Relaxed crystal structures

Pd5Te4 (P4/mmm), relaxed in r2SCAN+rVV10:
{"group": "P4/mmm", "cell": {"a": 4.023, "c": 13.376}, "sites": [["Pd", "1a", 0, 0, 0], ["Pd", "4i", 0, 0.5, 0.1608], ["Te", "1c", 0.5, 0.5, 0], ["Te", "1d", 0.5, 0.5, 0.5], ["Te", "2h", 0.5, 0.5, 0.2875]]}

Pd5Te4 (C2), relaxed in r2SCAN+rVV10:
{"group": "I2", "cell": {"a": 9.362, "b": 6.709, "c": 6.542, "beta": 90.78}, "sites": [["Pd", "2a", 0, 0.25, 0], ["Pd", "4c", 0.124, 0.1097, 0.3731], ["Pd", "4c", 0.1238, 0.6158, 0.8799], ["Te", "4c", 0.8698, -0.0114, 0.2411], ["Te", "4c", 0.8766, 0.4965, 0.7285]]}

Pd5Te4 (P-3m1), relaxed in r2SCAN+rVV10:
{"group": "P-3m1", "cell": {"a": 4.217, "c": 12.208}, "sites": [["Pd", "1a", 0, 0, 0], ["Pd", "2c", 0, 0, 0.2352], ["Pd", "2d", "1/3", "2/3", 0.4366], ["Te", "2d", "1/3", "2/3", 0.11], ["Te", "2d", "2/3", "1/3", 0.3434]]}

Pd5Te4 (P21/c), relaxed in r2SCAN+rVV10:
{"group": "P2_1/c", "cell": {"a": 7.23, "b": 4.118, "c": 14.459, "beta": 115.28}, "sites": [["Pd", "2a", 0, 0, 0], ["Pd", "4e", 0.0589, 0.2814, 0.1848], ["Pd", "4e", 0.3759, 0.7349, 1.0179], ["Te", "4e", 0.302, 0.7729, 0.1795], ["Te", "4e", 0.22, 0.2316, 0.891]]}

Pt5Se4 (P21/c), no spin, relaxed in r2SCAN+rVV10:
{"group": "P2_1/c", "cell": {"a": 7.474, "b": 3.855, "c": 12.534, "beta": 91.44}, "sites": [["Pt", "2a", 0, 0, 0], ["Pt", "4e", 0.1004, 0.2732, 0.2044], ["Pt", "4e", 0.4105, 0.7456, 0.95], ["Se", "4e", 0.248, 0.7778, 0.12], ["Se", "4e", 0.234, 0.2391, 0.8819]]}

Pd5Te4 (C2/m), relaxed in r2SCAN+rVV10:
{"group": "C2/m", "cell": {"a": 13.677, "b": 3.843, "c": 7.962, "beta": 110.06}, "sites": [["Pd", "2a", 0, 0, 0], ["Pd", "4i", 0.1829, 0, 0.5304], ["Pd", "4i", 0.2283, 0, 0.1801], ["Te", "4i", 0.1348, 0, 0.8208], ["Te", "4i", 0.3954, 0, 0.7213]]}

Pd5Te4 (P2/c), relaxed in r2SCAN+rVV10:
{"group": "P2/c", "cell": {"a": 4.838, "b": 6.666, "c": 14.027, "beta": 117.43}, "sites": [["Pd", "2a", 0, 0, 0], ["Pd", "2b", 0.5, 0.5, 0], ["Pd", "2e", 0, 0.9138, 0.25], ["Pd", "4g", 0.153, 0.2699, 0.1812], ["Te", "4g", 0.0677, 0.6654, 0.1222], ["Te", "4g", 0.5593, 0.1711, 0.111]]}

Pd5Te4 (P321), relaxed in r2SCAN+rVV10:
{"group": "P321", "cell": {"a": 6.701, "c": 15.669}, "sites": [["Pd", "3e", 0.2431, 0, 0], ["Pd", "6g", 0.9102, 0.3316, 0.1707], ["Pd", "6g", 0.5905, 0.6792, 0.3407], ["Te", "2c", 0, 0, 0.137], ["Te", "2c", 0, 0, 0.3988], ["Te", "2d", "2/3", "1/3", 0.0348], ["Te", "2d", "2/3", "1/3", 0.306], ["Te", "2d", "1/3", "2/3", 0.2063], ["Te", "2d", "1/3", "2/3", 0.466]]}

Pd5Te4 (P2), relaxed in r2SCAN+rVV10:
{"group": "P2", "cell": {"a": 4.797, "b": 48.575, "c": 6.719, "beta": 92.68}, "sites": [["Pd", "1c", 0.5, 0.0342, 0], ["Pd", "1d", 0.5, 0.1025, 0.5], ["Pd", "1c", 0.5, 0.171, 0], ["Pd", "1d", 0.5, 0.2395, 0.5], ["Pd", "1c", 0.5, 0.3078, 0], ["Pd", "1d", 0.5, 0.3763, 0.5], ["Pd", "1c", 0.5, 0.4446, 0], ["Pd", "1d", 0.5, 0.513, 0.5], ["Pd", "1c", 0.5, 0.5815, 0], ["Pd", "1d", 0.5, 0.6499, 0.5], ["Pd", "1c", 0.5, 0.7189, 0], ["Pd", "1d", 0.5, 0.7819, 0.5], ["Pd", "1c", 0.5, 0.8233, 0], ["Pd", "1d", 0.5, 0.8653, 0.5], ["Pd", "1c", 0.5, 0.9085, 0], ["Pd", "1d", 0.5, 0.9568, 0.5], ["Pd", "2e", 0.7477, 0.0165, 0.3781], ["Pd", "2e", 0.7438, 0.0849, 0.8784], ["Pd", "2e", 0.7439, 0.1531, 0.3784], ["Pd", "2e", 0.7442, 0.2215, 0.8785], ["Pd", "2e", 0.7438, 0.29, 0.3787], ["Pd", "2e", 0.7438, 0.3583, 0.8786], ["Pd", "2e", 0.7439, 0.4267, 0.3787], ["Pd", "2e", 0.7439, 0.4951, 0.8786], ["Pd", "2e", 0.7441, 0.5635, 0.3786], ["Pd", "2e", 0.7435, 0.632, 0.879], ["Pd", "2e", 0.7479, 0.7001, 0.3763], ["Pd", "2e", 0.744, 0.7715, 0.8805], ["Te", "2e", 0.7556, 0.9999, 0.7501], ["Te", "2e", 0.7649, 0.0688, 0.2584], ["Te", "2e", 0.7651, 0.1371, 0.76], ["Te", "2e", 0.7648, 0.2054, 0.2602], ["Te", "2e", 0.7656, 0.2738, 0.7604], ["Te", "2e", 0.7654, 0.3422, 0.2604], ["Te", "2e", 0.7654, 0.4106, 0.7604], ["Te", "2e", 0.7654, 0.479, 0.2603], ["Te", "2e", 0.7651, 0.5474, 0.7604], ["Te", "2e", 0.7656, 0.6158, 0.2604], ["Te", "2e", 0.7619, 0.6842, 0.7599], ["Te", "2e", 0.7781, 0.7521, 0.251], ["Te", "2e", 0.7794, 0.8209, 0.681], ["Te", "2e", 0.7772, 0.8661, 0.1739], ["Te", "2e", 0.7769, 0.9103, 0.6679], ["Te", "2e", 0.7765, 0.9505, 0.1722]]}

Pd5Te4 (I4/m), relaxed in r2SCAN+rVV10:
{"group": "I4/m", "cell": {"a": 9.65, "c": 4.031}, "sites": [["Pd", "2a", 0, 0, 0], ["Pd", "8h", 0.3146, 0.3669, 0], ["Te", "8h", 0.0498, 0.2742, 0]]}

Pd5Te4 (P3), relaxed in r2SCAN+rVV10:
{"group": "P3", "cell": {"a": 6.752, "c": 41.27}, "sites": [["Pd", "3d", 0.2428, -0.0189, 0], ["Pd", "3d", 0.91, 0.3353, 0.063], ["Pd", "3d", 0.5768, 0.6666, 0.1272], ["Pd", "3d", 0.2441, -0.0003, 0.1921], ["Pd", "3d", 0.9108, 0.3332, 0.2567], ["Pd", "3d", 0.5776, 0.667, 0.3213], ["Pd", "3d", 0.2441, -0.0003, 0.3859], ["Pd", "3d", 0.9109, 0.3335, 0.4505], ["Pd", "3d", 0.5773, 0.6666, 0.5152], ["Pd", "3d", 0.244, 0.0007, 0.5799], ["Pd", "3d", 0.908, 0.3306, 0.6444], ["Pd", "3d", 0.5865, 0.6764, 0.7074], ["Pd", "1a", 0, 0, 0.7905], ["Pd", "1a", 0, 0, 0.8588], ["Pd", "1b", "1/3", "2/3", 0.8568], ["Pd", "1c", "2/3", "1/3", 0.8576], ["Te", "1a", 0, 0, 0.9531], ["Te", "1a", 0, 0, 0.0509], ["Te", "1a", 0, 0, 0.1408], ["Te", "1a", 0, 0, 0.2434], ["Te", "1a", 0, 0, 0.3346], ["Te", "1a", 0, 0, 0.4372], ["Te", "1a", 0, 0, 0.5287], ["Te", "1a", 0, 0, 0.6318], ["Te", "1a", 0, 0, 0.7279], ["Te", "1c", "2/3", "1/3", 0.0106], ["Te", "1c", "2/3", "1/3", 0.1147], ["Te", "1c", "2/3", "1/3", 0.2055], ["Te", "1c", "2/3", "1/3", 0.308], ["Te", "1c", "2/3", "1/3", 0.3992], ["Te", "1c", "2/3", "1/3", 0.5018], ["Te", "1c", "2/3", "1/3", 0.5929], ["Te", "1c", "2/3", "1/3", 0.697], ["Te", "1b", "1/3", "2/3", 0.9773], ["Te", "1b", "1/3", "2/3", 0.0753], ["Te", "1b", "1/3", "2/3", 0.1784], ["Te", "1b", "1/3", "2/3", 0.27], ["Te", "1b", "1/3", "2/3", 0.3726], ["Te", "1b", "1/3", "2/3", 0.4639], ["Te", "1b", "1/3", "2/3", 0.5664], ["Te", "1b", "1/3", "2/3", 0.6562], ["Te", "1b", "1/3", "2/3", 0.7554], ["Te", "3d", 0.3407, 0.0024, 0.8212], ["Te", "3d", 0.6586, -0.0017, 0.8933]]}

Pd5Te4 (P21), relaxed in r2SCAN+rVV10:
{"group": "P2_1", "cell": {"a": 4.679, "b": 6.722, "c": 24.644, "beta": 94.88}, "sites": [["Pd", "2a", 0.0172, 0, 0.0675], ["Pd", "2a", 0.0401, 0.9729, 0.3412], ["Pd", "2a", 0.0495, 0.4989, 0.2046], ["Pd", "2a", 0.1834, 0.37, 0.7656], ["Pd", "2a", 0.2196, 0.8657, 0.8989], ["Pd", "2a", 0.2514, 0.3677, 0.0352], ["Pd", "2a", 0.2532, 0.8815, 0.4541], ["Pd", "2a", 0.2871, 0.8656, 0.1695], ["Pd", "2a", 0.311, 0.3708, 0.3148], ["Pd", "2a", 0.4634, 0.9732, 0.5688], ["Te", "2a", 0.0149, 0.602, 0.3856], ["Te", "2a", 0.2027, 0.743, 0.7311], ["Te", "2a", 0.2289, 0.2509, 0.4994], ["Te", "2a", 0.2304, 0.2432, 0.8692], ["Te", "2a", 0.2676, 0.7449, 0.0038], ["Te", "2a", 0.2994, 0.2446, 0.14], ["Te", "2a", 0.3414, 0.7435, 0.2731], ["Te", "2a", 0.4389, 0.6069, 0.6135]]}

PdTe (P21/c), relaxed in r2SCAN+rVV10:
{"group": "P2_1/c", "cell": {"a": 4.561, "b": 6.715, "c": 5.857, "beta": 103.75}, "sites": [["Pd", "4e", 0.1642, 0.7935, 0.0463], ["Te", "4e", 0.2738, 0.4269, 0.2451]]}
